Relaxed structures: amorphous SiO2/HfO2 with an oxide layer of 50% Gd and 50% Mg

Each slab has the added oxide between SiO2 below and HfO2 above. Learned potentials melted, quenched and relaxed it. DFT then relaxed only its middle, for up to 12 steps.

A slab (Gd4Hf24Mg4O106Si24), relaxed in r2SCAN:
162
Lattice="10.5 0 0 0 10.5 0 0 0 29" pbc="T T F"
O 3.771 7.743 5.383
O 9.585 5.311 5.486
O 9.465 2.635 5.609
O 9.933 0.17 5.661
O 1.26 6.575 5.66
O 5.697 9.625 5.663
O 1.648 9.165 5.761
O 7.476 1.032 6.024
O 9.752 8.157 6.039
Si 2.315 7.725 6.079
Si 10.224 6.617 6.224
O 6.062 6.858 6.154
Si 5.131 8.196 6.17
Si 9.016 1.282 6.377
O 4.958 1.707 6.36
Si 9.757 3.975 6.415
Si 0.182 9.459 6.377
Si 6.038 0.501 6.486
O 5.662 4.224 6.728
O 0.708 3.971 7.132
Si 4.71 3.021 7.298
O 3.136 3.356 7.326
Si 5.891 5.716 7.328
O 8.655 4.036 7.603
O 2.402 7.455 7.689
O 4.741 8.423 7.741
O 9.818 6.382 7.796
O 6.136 0.165 8.046
O 9.345 1.273 7.998
O 0.458 9.829 7.953
Si 1.774 3.389 8.197
O 4.539 5.926 8.22
O 7.151 5.95 8.317
Si 8.667 5.42 8.437
Si 3.788 7.325 8.496
O 1.317 1.88 8.628
Si 0.189 0.711 8.786
O 5.104 2.772 8.842
Si 5.658 1.1 9.31
O 1.725 4.111 9.659
O 4.277 0.458 9.899
O 9.041 5.513 9.989
O 3.723 7.482 10.08
O 0.109 0.352 10.341
O 6.642 1.559 10.43
Mg 5.866 3.311 10.716
Si 1.082 3.655 11.127
O 9.951 3.521 11.204
Si 8.811 4.675 11.346
Si 4.027 0.014 11.441
O 7.271 4.269 11.46
Si 1.038 0.645 11.647
O 1.587 2.178 11.579
Si 4.291 7.614 11.61
O 4.812 9.134 11.749
O 2.433 10.29 11.652
O 5.29 6.442 12.116
O 1.536 4.759 12.184
O 4.688 3.781 12.381
O 4.634 1.101 12.477
O 2.999 7.319 12.543
Mg 3.316 5.276 12.711
O 8.932 5.502 12.755
O 0.133 0.251 12.92
Si 4.895 2.452 13.32
Gd 6.69 5.341 13.43
O 6.468 2.644 13.82
Gd 0.268 5.466 14.066
O 0.63 7.743 14.135
O 3.875 2.394 14.548
Hf 2.615 7.742 14.484
O 2.592 5.613 14.588
Hf 0.048 9.702 14.562
O 4.569 8.389 14.803
O 2.018 9.73 14.803
O 0.638 3.414 15.112
O 8.806 8.83 15.13
Mg 3.251 0.633 15.258
Si 6.963 2.803 15.415
O 6.949 6.739 15.397
O 8.598 2.96 15.454
O 6.229 4.273 15.686
O 9.477 6.277 15.694
Si 8.353 7.468 15.833
O 10.072 0.803 15.965
Si 10.122 2.473 15.952
Gd 2.847 3.746 16.053
O 6.407 1.562 16.238
Si 4.407 8.532 16.407
O 2.371 1.697 16.638
O 3.014 7.617 16.564
O 4.105 10.104 16.721
Hf 6.164 5.765 17.201
O 4.181 5.163 17.443
O 8.238 7.651 17.493
O 5.335 7.758 17.507
O 10.471 2.665 17.564
O 1.368 4.847 17.65
O 7.883 4.95 17.75
O 4.501 2.476 17.933
Gd 9.846 5.978 17.911
O 0.962 7.481 17.978
Hf 3.098 0.853 18.243
Hf 6.198 1.176 18.201
Hf 2.644 6.352 18.209
O 8.006 2.247 18.254
Hf 9.544 0.904 18.359
O 7.635 10.261 18.356
O 1.393 10.382 18.547
O 4.777 0.001 19.095
O 6.021 4.899 19.258
Hf 0.938 3.534 19.384
Hf 7.81 3.819 19.444
Hf 8.054 8.554 19.368
Hf 4.409 3.752 19.473
Hf 0.879 8.726 19.491
O 9.749 4.556 19.618
Mg 4.736 8.608 19.577
O 9.692 9.834 19.589
O 2.713 4.845 19.711
O 2.651 2.213 19.79
O 2.85 7.717 19.756
O 10.048 2.005 19.938
O 6.189 2.38 19.928
O 9.697 7.381 19.888
O 6.393 7.662 19.956
O 1.021 3.427 21.547
O 4.526 3.426 21.541
O 8.025 3.428 21.544
O 1.026 8.678 21.557
O 4.527 8.679 21.557
O 8.029 8.681 21.558
O 1.025 0.9 21.744
O 4.525 0.899 21.744
O 1.027 6.152 21.745
O 4.527 6.153 21.74
O 8.026 6.155 21.746
O 8.025 0.9 21.751
Hf 2.775 2.017 22.027
Hf 6.275 2.015 22.029
Hf 9.774 2.018 22.033
Hf 2.777 7.269 22.038
Hf 6.276 7.27 22.037
Hf 9.777 7.271 22.039
Hf 1.025 4.681 23.131
Hf 4.525 4.679 23.126
Hf 8.024 4.679 23.129
Hf 1.025 9.934 23.14
Hf 4.525 9.934 23.141
Hf 8.025 9.932 23.144
O 2.776 3.388 23.496
O 6.274 3.386 23.498
O 9.772 3.388 23.504
O 2.775 8.64 23.511
O 6.277 8.638 23.513
O 9.778 8.64 23.514
O 2.775 0.584 23.562
O 6.272 0.581 23.565
O 9.776 0.583 23.566
O 2.777 5.828 23.559
O 6.273 5.827 23.558
O 9.775 5.828 23.559

A slab (Gd4Hf24Mg4O106Si24), relaxed in r2SCAN:
162
Lattice="10.5 0 0 0 10.5 0 0 0 29" pbc="T T F"
O 0.125 0.099 5.355
O 0.422 7.996 5.412
O 2.744 9.601 5.561
O 8.546 9.056 5.658
O 8.246 1.367 5.779
Si 1.164 9.407 5.82
O 8.871 6.288 5.922
O 7.656 3.997 5.963
Si 9.131 0.048 6.061
Si 9.46 7.758 6.142
O 4.395 0.877 6.511
O 6.388 6.367 6.499
O 4.925 8.612 6.576
Si 7.702 5.45 6.698
Si 3.871 9.848 6.746
Si 7.792 2.586 6.769
O 3.899 6.18 7.219
O 3.931 3.467 7.323
Si 5.206 7.167 7.259
O 6.352 2.299 7.422
O 1.158 9.436 7.432
Si 4.771 2.083 7.554
O 9.299 10.493 7.691
O 9.624 7.905 7.778
O 8.867 2.793 7.98
Si 3.706 4.853 8.155
Si 10.282 9.322 8.238
O 7.91 5.144 8.303
O 3.472 9.816 8.334
O 5.641 7.363 8.824
O 2.251 5.004 8.853
O 4.45 1.598 9.068
Si 8.786 3.986 9.091
O 10.267 4.61 9.326
O 4.776 4.968 9.36
Si 3.577 0.326 9.6
Si 1.036 5.422 9.752
O 0.058 9.54 9.799
O 2.062 0.808 9.978
Si 5.137 6.418 10.108
O 10.088 1.554 10.534
O 8.206 3.426 10.458
Si 0.647 0.337 10.599
O 3.852 7.139 10.713
O 1.072 6.426 10.905
O 4.271 10.183 10.895
O 6.142 6 11.339
Si 9.089 2.473 11.436
O 0.859 10.342 12.117
O 8.071 1.576 12.265
O 10.036 3.49 12.259
Gd 2.614 7.258 12.415
Si 4.58 10.319 12.502
O 6.209 10.22 12.707
O 4.12 4.936 12.758
O 8.843 9.65 12.843
Si 5.597 5.646 12.874
O 4.064 1.244 13.059
Si 7.672 0.256 13.151
Mg 3.658 3.124 13.217
O 3.742 9.195 13.339
Si 10.41 9.66 13.282
O 1.729 2.671 13.503
Si 0.477 3.687 13.558
O 1.136 5.217 13.586
O 0.569 8.228 13.573
O 6.612 4.574 13.688
O 5.489 6.974 13.766
O 0.139 0.118 14.588
O 7.724 0.733 14.684
O 2.724 6.942 14.687
Gd 2.376 0.856 14.833
O 10.024 3.629 14.866
Si 1.846 5.638 14.997
Si 6.691 4.466 15.322
O 4.231 2.397 15.369
Gd 4.618 8 15.433
Mg 1.116 8.113 15.418
Mg 5.952 1.246 15.583
O 2.649 4.393 15.55
O 5.16 4.875 15.83
Gd 9.499 1.679 15.878
O 7.012 2.963 15.912
O 5.817 9.767 15.922
O 7.676 5.544 16.032
O 2.374 9.432 16.047
O 0.81 6.208 16.115
Si 4.008 3.787 16.17
Mg 9.62 4.933 16.326
O 1.242 1.911 16.422
O 5.798 7.629 17.5
O 9.109 3.35 17.594
Hf 6.819 9.589 17.627
O 8.431 0.679 17.739
O 5.937 1.074 17.713
O 3.744 3.69 17.76
O 3.208 7.618 17.818
O 3.277 0.786 17.931
O 8.196 8.117 17.947
O 9.405 5.914 17.963
Hf 7.262 6.224 18.031
Hf 2.188 9.532 18.049
O 1.142 4.322 18.131
Hf 7.23 2.571 18.175
O 6.406 4.362 18.165
Hf 1.841 2.356 18.295
O 0.702 8.088 18.28
Hf 1.684 6.219 18.401
O 0.766 0.334 18.541
Hf 4.577 7.732 19.344
O 5.687 9.532 19.293
Hf 4.623 0.88 19.411
Hf 9.883 4.319 19.375
Hf 9.566 7.616 19.41
Hf 9.611 0.836 19.478
Hf 4.775 4.294 19.493
O 5.726 6.146 19.603
O 0.377 2.516 19.667
O 5.762 2.529 19.731
O 3.204 5.918 19.77
O 3.191 9.426 19.845
O 3.212 2.486 19.914
O 8.38 2.514 19.889
O 0.466 6.071 19.931
O 8.283 6.012 19.953
O 8.822 9.521 19.957
O 4.363 0.755 21.533
O 9.615 0.756 21.545
O 4.363 4.262 21.538
O 9.614 4.259 21.546
O 4.363 7.755 21.535
O 9.616 7.753 21.545
O 1.836 0.755 21.731
O 7.088 0.756 21.735
O 1.834 4.259 21.726
O 7.089 4.257 21.735
O 1.833 7.752 21.732
O 7.087 7.757 21.738
Hf 2.952 2.508 22.013
Hf 8.205 2.506 22.026
Hf 2.954 6.006 22.018
Hf 8.205 6.008 22.029
Hf 2.951 9.504 22.015
Hf 8.203 9.507 22.027
Hf 0.371 0.754 23.126
Hf 5.613 0.755 23.12
Hf 0.371 4.255 23.127
Hf 5.617 4.256 23.123
Hf 0.368 7.753 23.13
Hf 5.613 7.756 23.124
O 1.518 2.508 23.543
O 4.321 2.507 23.487
O 6.762 2.506 23.547
O 9.575 2.506 23.5
O 1.517 6.001 23.549
O 4.319 6.015 23.497
O 9.573 6.012 23.506
O 1.518 9.503 23.548
O 4.32 9.507 23.488
O 9.576 9.508 23.499
O 6.761 6.005 23.551
O 6.762 9.507 23.551

A slab (Gd4Hf24Mg4O106Si24), relaxed in r2SCAN:
162
Lattice="10.5 0 0 0 10.5 0 0 0 28" pbc="T T F"
O 7.008 1.477 5.09
O 7.602 4.289 5.123
O 7.91 9.407 5.176
O 3.692 1.853 5.291
O 8.846 6.849 5.349
O 3.615 4.779 5.391
O 2.352 7.379 5.466
O 5.194 10.15 5.495
O 0.074 8.82 5.699
Si 6.789 10.482 5.735
O 2.514 9.981 5.793
Si 7.038 2.917 5.86
Si 9.007 8.393 5.902
Si 3.836 0.393 6.044
Si 3.943 3.288 6.045
Si 7.943 5.652 5.996
Si 2.973 6.073 6.213
Si 1.629 8.667 6.187
O 6.534 6.389 6.308
O 5.534 3.272 6.401
O 8.116 2.613 7.026
O 1.665 5.462 6.965
O 4.109 6.675 7.22
O 2.869 3.189 7.275
O 8.678 5.124 7.36
O 6.96 10.434 7.356
O 8.649 8.45 7.5
O 3.984 0.674 7.65
O 0.127 3.354 7.578
Si 5.672 6.67 7.639
Si 1.584 4.051 7.743
O 1.655 8.47 7.813
Si 9.042 3.619 7.874
O 6.181 8.06 8.335
Si 7.398 9.168 8.276
O 5.913 5.393 8.607
Si 3.966 0.294 9.251
Si 2.07 8.281 9.325
O 1.8 4.218 9.412
O 8.887 3.541 9.473
O 2.631 6.774 9.518
O 3.164 9.403 9.594
O 8.081 9.738 9.606
O 5.457 0.064 9.81
O 5.934 3.192 10.079
Si 5.651 4.736 10.064
O 3.308 1.448 10.176
Si 2.584 5.392 10.317
O 0.772 8.302 10.32
O 4.116 4.948 10.568
Mg 1.897 2.491 10.938
Si 9.128 3.409 11.057
O 6.53 5.54 11.217
Si 8.2 9.444 11.165
Gd 5.725 1.494 11.336
O 7.851 7.888 11.335
O 10.428 2.459 11.427
O 9.768 9.777 11.689
O 7.87 2.677 11.819
O 1.882 5.419 11.758
O 9.176 4.792 11.889
Si 0.478 8.643 11.874
O 7.43 0.044 12.037
Si 6.722 6.953 12.001
O 5.362 7.753 12.334
O 1.903 9.115 12.504
O 2.89 2.789 12.638
Mg 0.163 5.702 12.578
O 10.357 7.565 12.894
Gd 9.162 1.152 12.995
Gd 7.387 4.271 13.508
O 7.192 6.586 13.542
O 4.801 1.241 13.624
Gd 3.012 4.794 13.764
Si 3.265 1.781 13.862
O 2.146 0.602 13.973
Si 2.388 9.508 14.008
O 5.237 4.568 14.209
O 7.465 2.1 14.312
O 0.873 5.107 14.289
Hf 5.621 7.847 14.333
O 9.693 10.176 14.549
O 3.881 9.235 14.631
O 6.738 9.409 14.613
O 3.966 6.81 14.925
Mg 10.073 8.056 14.859
O 9.143 4.038 14.951
Hf 6.258 0.691 15.058
O 1.505 8.627 15.081
O 3.072 2.627 15.208
Si 10.395 4.887 15.555
O 3 4.957 16.022
Hf 5.027 5.204 16.085
O 9.956 6.346 16.137
Si 9.435 10.38 16.149
Mg 8.208 2.806 16.163
O 6.123 7.041 16.276
O 8.122 0.799 16.391
Hf 2.989 7.989 16.367
O 6.735 4.109 16.486
O 5.256 0.634 16.699
O 9.408 8.831 16.661
O 0.264 0.546 16.845
O 0.496 3.897 16.778
Hf 2.715 3.319 17.126
O 4.607 3.681 17.481
O 1.554 7.19 17.491
O 4.075 6.853 17.786
O 2.97 9.525 17.752
Hf 9.936 7.434 18.041
O 8.405 3.291 18.143
O 2.888 1.506 18.217
Hf 6.201 7.298 18.29
Hf 1.293 0.21 18.439
Hf 6.374 3.624 18.449
O 8.088 7.05 18.361
Hf 4.566 0.307 18.459
Hf 10.184 3.735 18.691
O 2.401 4.568 18.689
Hf 2.538 6.407 19.008
O 5.574 9.056 19.036
O 5.703 1.871 19.148
O 0.441 1.977 19.137
O 5.913 5.46 19.112
O 0.162 5.677 19.123
O 0.402 8.975 19.094
O 4.173 0.213 20.761
O 9.422 0.196 20.76
O 4.173 3.707 20.754
O 9.422 3.697 20.755
O 4.172 7.215 20.758
O 9.422 7.199 20.759
O 1.452 0.206 20.956
O 6.702 0.204 20.954
O 1.452 3.704 20.956
O 6.701 3.704 20.95
O 1.45 7.209 20.958
O 6.701 7.207 20.952
Hf 0.337 1.953 21.242
Hf 5.586 1.955 21.239
Hf 0.339 5.453 21.241
Hf 5.59 5.456 21.236
Hf 0.335 8.956 21.245
Hf 5.585 8.956 21.243
Hf 2.922 0.209 22.348
Hf 8.171 0.199 22.345
Hf 2.927 3.706 22.343
Hf 8.174 3.699 22.34
Hf 2.924 7.209 22.345
Hf 8.173 7.2 22.343
O 9.467 1.948 22.713
O 4.22 1.962 22.716
O 9.471 5.444 22.713
O 4.223 5.459 22.709
O 9.466 8.944 22.719
O 4.218 8.96 22.718
O 1.777 1.958 22.772
O 7.025 1.952 22.767
O 1.782 5.458 22.767
O 7.029 5.453 22.764
O 1.775 8.961 22.774
O 7.024 8.952 22.771

A slab (Gd4Hf24Mg4O106Si24), relaxed in r2SCAN:
162
Lattice="10.5 0 0 0 10.5 0 0 0 29" pbc="T T F"
O 0.666 5.363 5.335
O 9.705 2.914 5.417
O 2.442 7.147 5.705
O 10.183 0.298 5.844
O 4.953 0.424 5.776
O 7.594 1.298 5.855
O 0.193 8.203 5.941
O 2.316 9.972 5.942
Si 9.18 1.547 6.194
Si 10.303 4.247 6.15
O 4.221 5.457 6.183
Si 0.956 6.766 6.158
O 5.508 2.968 6.311
O 6.653 5.391 6.448
O 4.506 8.368 6.403
Si 0.749 9.684 6.407
Si 6.073 1.426 6.457
Si 3.874 9.891 6.478
O 9.153 5.271 6.609
Si 3.725 6.947 6.641
Si 5.353 4.503 6.828
O 0.578 3.699 7.472
Si 7.882 5.614 7.454
O 9.308 1.839 7.792
O 0.909 6.389 7.757
O 6.154 0.969 8.023
O 0.769 9.697 8.04
O 3.804 10.355 8.042
O 7.91 7.113 8.104
O 3.369 6.848 8.237
O 5.13 4.514 8.449
Si 10.492 2.656 8.567
O 7.689 4.542 8.675
O 1.204 1.643 8.945
Si 2.011 6.292 8.943
Si 4.909 0.551 8.992
Si 0.952 0.083 9.363
Si 6.317 4.556 9.552
O 4.312 1.897 9.734
O 9.935 3.463 9.831
O 2.187 4.938 9.801
Si 7.584 7.091 9.756
O 1.609 7.443 10.015
O 10.02 0.032 10.127
O 6.414 6.019 10.22
O 6.829 8.422 10.177
O 2.147 10.008 10.291
O 5.308 10.287 10.32
O 6.187 3.438 10.693
O 8.899 6.802 10.667
O 4.069 8.106 10.707
Si 2.491 8.513 10.839
Si 5.491 8.844 10.975
Si 4.826 2.597 11.113
Si 10.088 3.433 11.435
Si 2.387 4.557 11.389
Si 9.381 0.411 11.547
O 7.788 0.212 11.639
O 3.738 3.708 11.571
O 1.126 3.656 11.835
O 9.617 2 11.947
O 9.133 4.557 12.128
Si 9.057 6.234 12.205
O 2.431 5.854 12.345
O 5.248 1.699 12.39
O 2.046 8.418 12.383
O 5.714 8.914 12.592
O 10.464 6.756 12.806
O 10.187 10.233 12.77
O 7.735 6.424 13.084
Si 1.552 7.032 13.092
Hf 6.563 0.384 13.175
Mg 6.049 7.142 13.696
O 7.836 1.725 14.021
Gd 7.476 4.102 14.213
O 7.894 9.612 14.194
Hf 9.541 0.665 14.369
O 1.919 7.183 14.633
O 5.75 5.442 14.779
O 0.273 1.904 15.114
O 5.646 0.132 15.311
O 9.016 5.055 15.293
O 2.683 4.398 15.478
O 5.61 8.082 15.508
Mg 4.57 4.011 15.727
O 6.365 3.061 15.928
Hf 7.344 9.128 15.949
O 9.789 9.821 15.901
O 2.087 9.927 15.86
Hf 4.035 9.443 16.037
Gd 1.72 2.768 16.42
Gd 2.34 6.257 16.511
Mg 5.957 6.336 16.553
Si 0.707 9.56 16.634
O 3.908 2.186 16.655
Hf 5.719 1.543 16.938
Hf 9.251 5.933 16.929
O 7.795 7.412 16.929
O 0.617 7.991 17.162
O 0.577 4.985 17.308
O 3.654 8.003 17.345
O 4.455 5.227 17.402
O 7.457 10.451 17.389
O 4.631 10.234 17.74
O 7.905 4.974 17.955
O 0.776 10.346 18.098
O 1.029 2.723 18.648
O 6.534 1.841 18.825
O 2.04 6.592 19.108
O 9.859 6.679 19.128
Hf 4.308 8.776 19.132
O 5.387 7.034 19.197
Hf 0.723 8.172 19.242
Hf 7.631 0.255 19.314
Mg 7.802 3.325 19.273
Hf 0.766 4.838 19.288
Hf 4.33 5.298 19.337
O 9.106 1.64 19.41
Hf 0.432 1.17 19.591
Gd 7.599 6.422 19.642
O 2.646 4.293 19.922
O 6.082 4.525 19.901
O 2.472 9.285 19.877
O 6.089 9.538 19.895
O 9.554 9.531 19.886
O 9.47 4.267 19.984
O 0.752 2.76 21.515
O 4.255 2.757 21.51
O 7.754 2.761 21.509
O 0.761 8.01 21.496
O 4.255 8.009 21.507
O 7.754 8.011 21.5
O 0.759 0.04 21.693
O 4.26 0.036 21.706
O 7.757 0.039 21.7
O 0.76 5.285 21.699
O 4.258 5.285 21.7
O 7.758 5.288 21.698
Hf 2.509 4.17 21.993
Hf 6.008 4.171 21.989
Hf 9.507 4.173 21.994
Hf 2.507 9.422 21.985
Hf 6.008 9.423 21.99
Hf 9.508 9.426 21.979
Hf 0.757 1.505 23.094
Hf 4.259 1.508 23.095
Hf 7.758 1.51 23.093
Hf 0.761 6.762 23.083
Hf 4.259 6.756 23.09
Hf 7.759 6.761 23.085
O 9.509 8.056 23.45
O 2.504 0.359 23.514
O 6.011 0.36 23.521
O 9.51 0.361 23.511
O 2.507 2.802 23.469
O 6.006 2.802 23.464
O 9.501 2.805 23.471
O 2.51 5.611 23.515
O 6.009 5.61 23.513
O 9.51 5.616 23.513
O 2.502 8.054 23.46
O 6.011 8.051 23.462

A slab (Gd4Hf24Mg4O106Si24), relaxed in r2SCAN:
162
Lattice="10.5 0 0 0 10.5 0 0 0 29" pbc="T T F"
O 6.724 8.22 5.236
O 9.567 7.525 5.258
O 1.742 6.793 5.713
O 4.538 7.1 5.757
Si 8.147 7.855 6.026
Si 0.199 6.823 6.236
Si 5.357 8.448 6.175
O 7.968 3.675 6.406
O 10.166 5.298 6.485
Si 3.17 6.574 6.486
O 4.016 9.436 6.517
O 6.979 1.038 6.698
O 5.403 3.307 6.686
O 3.407 5.007 6.737
O 8.493 9.266 6.808
O 7.877 6.436 6.87
Si 6.842 2.643 7.034
Si 8.683 5.002 7.092
O 6.141 8.973 7.532
Si 7.304 10.127 7.519
O 0.11 7.643 7.638
Si 4.506 4.257 7.653
O 3.148 7.397 7.89
Si 3.329 9.028 7.965
O 1.824 9.548 8.215
O 6.963 2.756 8.644
O 5.345 5.358 8.566
O 3.683 3.305 8.664
O 8.854 4.557 8.665
Si 0.592 8.653 8.802
O 7.638 0.006 9.046
O 9.391 1.949 9.291
O 4.172 9.455 9.281
O 10.077 9.801 9.285
Si 8.349 3.218 9.398
Si 9.027 0.403 9.782
Si 4.921 5.562 10.131
O 3.597 6.462 10.113
O 1.194 7.772 10.053
Si 3.379 3.175 10.253
O 3.896 1.729 10.7
O 5.815 8.035 10.652
O 1.919 3.643 10.81
Si 4.62 9.11 10.795
O 8.243 3.691 10.922
O 4.405 4.223 10.965
O 6.224 5.711 11.031
Si 2.448 7.251 10.952
O 8.804 0.287 11.407
O 8.353 6.562 11.503
O 3.304 8.49 11.578
Si 6.792 7.185 11.746
Si 8.699 5.017 11.841
O 5.116 10.328 11.779
O 10.292 4.813 11.855
Si 4.9 1.45 11.973
Si 1.366 4.62 12.012
O 1.986 6.123 12.01
O 6.271 2.262 12.184
O 7.312 8.679 12.387
Si 8.514 9.694 12.644
O 9.822 8.881 13.037
O 4.037 2.025 13.233
Gd 5.752 4.504 13.228
O 7.962 4.524 13.196
O 5.992 6.79 13.152
Gd 8.355 2.25 13.279
O 10.483 2.147 13.513
O 1.747 4.091 13.507
O 7.959 0.105 13.861
O 1.422 8.028 14.17
Gd 5.701 8.752 14.281
Si 1.048 2.861 14.443
Si 10.366 8.327 14.484
O 3.941 10.282 14.475
Si 3.752 1.381 14.733
O 2.181 1.848 15.034
O 9.756 6.963 15.149
O 4.215 7.377 15.241
Mg 2.812 8.898 15.232
O 7.914 2.158 15.441
O 6.186 4.711 15.353
Gd 1.551 6.046 15.425
O 10.028 9.488 15.627
O 0.417 3.746 15.666
O 4.634 2.091 15.84
O 7.221 8.833 15.79
O 3.24 4.738 16.016
Hf 8.134 0.056 16.07
Hf 4.863 5.811 16.356
Mg 8.136 6.824 16.566
O 1.79 8.125 16.688
Hf 7.206 3.205 17.023
Mg 3.462 3.054 17.087
O 4.18 9.941 17.165
O 8.478 4.786 17.306
O 6.78 0.886 17.388
O 1.032 5.594 17.504
Hf 10.405 3.912 17.627
O 6.271 6.693 17.561
O 5.302 4.131 17.744
Hf 0.036 8.783 17.652
O 9.06 10.2 17.828
O 9.095 2.401 17.887
O 1.505 10.284 17.967
O 9.2 7.421 18.116
O 1.555 2.827 18.231
O 3.565 6.747 18.156
Hf 3.026 8.802 18.293
Hf 5.274 0.206 18.648
O 4.109 2.003 18.839
O 6.964 2.617 19.204
O 1.301 7.92 19.196
O 5.006 8.639 19.192
Hf 8.499 1.036 19.273
Hf 1.76 1.149 19.33
Hf 1.755 6.025 19.292
Hf 5.277 6.723 19.287
Mg 8.651 6.006 19.376
Hf 5.272 3.457 19.601
O 10.458 5.052 19.741
O 3.306 10.339 19.822
O 10.415 0.517 19.906
O 3.629 5.033 19.898
O 6.733 5.294 19.892
O 6.933 10.438 19.879
O 1.686 1.288 21.498
O 5.198 1.29 21.495
O 8.691 1.295 21.495
O 1.695 6.538 21.49
O 5.19 6.54 21.492
O 8.69 6.543 21.49
O 1.692 4.009 21.686
O 5.191 4.011 21.683
O 8.691 4.016 21.69
O 1.689 9.261 21.687
O 5.19 9.262 21.692
O 8.69 9.266 21.686
Hf 3.441 5.127 21.973
Hf 6.94 5.129 21.973
Hf 10.442 5.127 21.973
Hf 3.44 10.375 21.978
Hf 6.94 10.381 21.98
Hf 10.44 10.381 21.979
Hf 1.69 2.542 23.081
Hf 5.192 2.543 23.077
Hf 8.691 2.543 23.081
Hf 1.689 7.788 23.076
Hf 5.189 7.79 23.079
Hf 8.689 7.793 23.075
O 3.443 1.246 23.447
O 3.441 6.494 23.448
O 6.939 6.497 23.447
O 10.443 6.497 23.444
O 6.945 1.248 23.455
O 10.438 1.247 23.456
O 3.441 3.688 23.503
O 6.938 3.691 23.502
O 10.442 3.69 23.504
O 3.437 8.937 23.506
O 6.94 8.939 23.505
O 10.438 8.938 23.503

A slab (Gd4Hf24Mg4O106Si24), relaxed in r2SCAN:
162
Lattice="10.5 0 0 0 10.5 0 0 0 29" pbc="T T F"
O 8.241 4.316 5.386
O 5.349 4.508 5.519
O 0.232 5.026 5.505
O 10.277 2.437 5.908
O 2.716 5.594 5.919
O 0.695 7.567 5.976
Si 9.689 3.949 6.092
Si 6.854 4.629 6.201
O 0.072 10.287 6.154
O 8.18 1.117 6.348
Si 1.188 6.043 6.323
O 2.595 9.152 6.335
Si 3.985 4.705 6.444
O 5.634 1.477 6.568
Si 0.996 9.025 6.642
Si 9.772 1.103 6.706
O 3.477 3.138 6.683
O 6.851 6.189 6.711
O 5.046 8.304 7.147
Si 7.044 1.832 7.263
Si 4.295 1.884 7.38
O 6.988 3.467 7.352
Si 3.743 9.258 7.484
Si 5.669 6.847 7.65
O 3.729 0.395 7.697
O 9.613 4.097 7.719
O 4.532 5.652 7.695
O 0.929 5.877 7.934
O 0.747 9.041 8.253
O 9.845 1.242 8.357
O 7.288 1.22 8.759
O 4.702 2.615 8.765
Si 10.188 5.199 8.757
O 3.22 8.6 8.877
O 8.946 6.193 9.042
O 6.398 7.083 9.075
Si 8.728 1.342 9.52
Si 1.726 8.7 9.519
Si 7.54 6.257 9.863
O 2.805 4.033 9.996
O 0.285 4.632 10.147
Si 3.87 2.803 10.184
O 7.191 4.712 10.259
O 8.876 2.72 10.367
O 9.05 0.115 10.498
O 1.751 7.406 10.479
O 1.188 9.832 10.531
O 2.97 1.565 10.842
Si 1.609 4.348 11.044
O 4.93 3.265 11.284
Si 8.052 3.761 11.278
O 7.693 7.013 11.3
Si 10.365 10.237 11.364
Si 2.581 7.099 11.881
O 4.15 7.154 11.906
O 1.839 5.588 12.077
O 0.47 0.979 12.179
Si 1.977 1.626 12.185
O 1.513 3.193 12.164
O 8.861 4.869 12.23
O 9.804 9.084 12.322
O 7.219 2.957 12.369
O 5.544 0.917 12.463
Si 5.674 2.498 12.502
Si 7.991 6.194 12.676
Mg 5.559 7.773 13.111
O 1.873 7.74 13.202
Mg 0.448 6.378 13.42
O 7.168 8.922 13.351
Si 8.736 8.768 13.496
O 2.633 1.066 13.556
O 9.081 7.069 13.576
O 6.733 6.108 13.655
O 5.05 3.042 13.901
Gd 4.772 0.295 14.341
O 4.455 8.639 14.522
O 9.255 9.414 14.866
O 0.735 6.2 15.264
Gd 2.785 7.475 15.259
Hf 4.423 3.684 15.644
O 8.908 4.343 15.571
Gd 1.635 0.869 15.69
O 2.982 4.988 15.726
O 9.108 1.504 15.815
O 6.335 0.861 15.911
O 0.732 3.035 15.863
Gd 7.65 6.112 15.851
O 3.76 1.685 16.03
Si 9.582 3.002 16.126
O 1.546 9.062 16.073
O 5.898 4.885 16.176
Hf 8.042 10.263 16.188
O 7.032 8.407 16.544
Hf 1.232 5.009 16.687
O 9.719 7.064 17.613
O 9.448 9.898 17.632
Hf 5.457 1.458 17.692
O 4.482 3.352 17.74
O 1.962 6.699 17.719
O 9.635 3.215 17.777
Hf 0.618 8.604 17.768
O 4.372 10.174 17.824
O 1.453 0.376 17.891
O 4.762 6.975 17.881
Hf 5.809 8.702 18.133
O 6.961 0.077 18.238
Mg 5.573 5.034 18.15
O 1.719 3.863 18.383
O 6.835 2.698 18.578
O 7.466 5.395 18.567
Mg 0.583 2.066 18.671
Hf 8.398 3.522 19.307
Hf 8.722 6.803 19.307
Hf 3.305 7.019 19.272
O 2.001 8.664 19.277
Hf 2.943 10.483 19.341
Hf 3.256 3.252 19.409
O 7.325 8.354 19.398
Hf 8.54 10.158 19.407
O 4.515 1.522 19.686
O 9.441 1.567 19.793
O 4.21 5.132 19.783
O 9.843 8.614 19.839
O 2.033 1.703 19.904
O 9.675 5.11 19.911
O 4.48 8.61 19.866
O 3.253 3.359 21.476
O 8.502 3.353 21.476
O 3.252 6.854 21.475
O 8.501 6.857 21.475
O 3.251 10.353 21.474
O 8.501 10.355 21.477
O 0.532 3.354 21.672
O 5.78 3.354 21.674
O 0.53 6.85 21.672
O 5.78 6.856 21.671
O 0.528 10.353 21.672
O 5.781 10.355 21.672
Hf 4.669 1.604 21.956
Hf 9.917 1.604 21.958
Hf 4.667 5.105 21.959
Hf 9.917 5.102 21.959
Hf 4.667 8.605 21.958
Hf 9.916 8.601 21.958
Hf 2.005 3.353 23.062
Hf 7.254 3.354 23.062
Hf 2.004 6.851 23.062
Hf 7.253 6.854 23.061
Hf 2.003 10.352 23.059
Hf 7.255 10.354 23.063
O 3.301 1.605 23.427
O 8.551 1.607 23.434
O 3.3 5.107 23.434
O 8.548 5.105 23.43
O 3.301 8.604 23.433
O 8.552 8.604 23.434
O 0.859 1.604 23.485
O 6.109 1.604 23.487
O 0.857 5.102 23.488
O 6.107 5.106 23.486
O 0.86 8.602 23.482
O 6.11 8.607 23.485
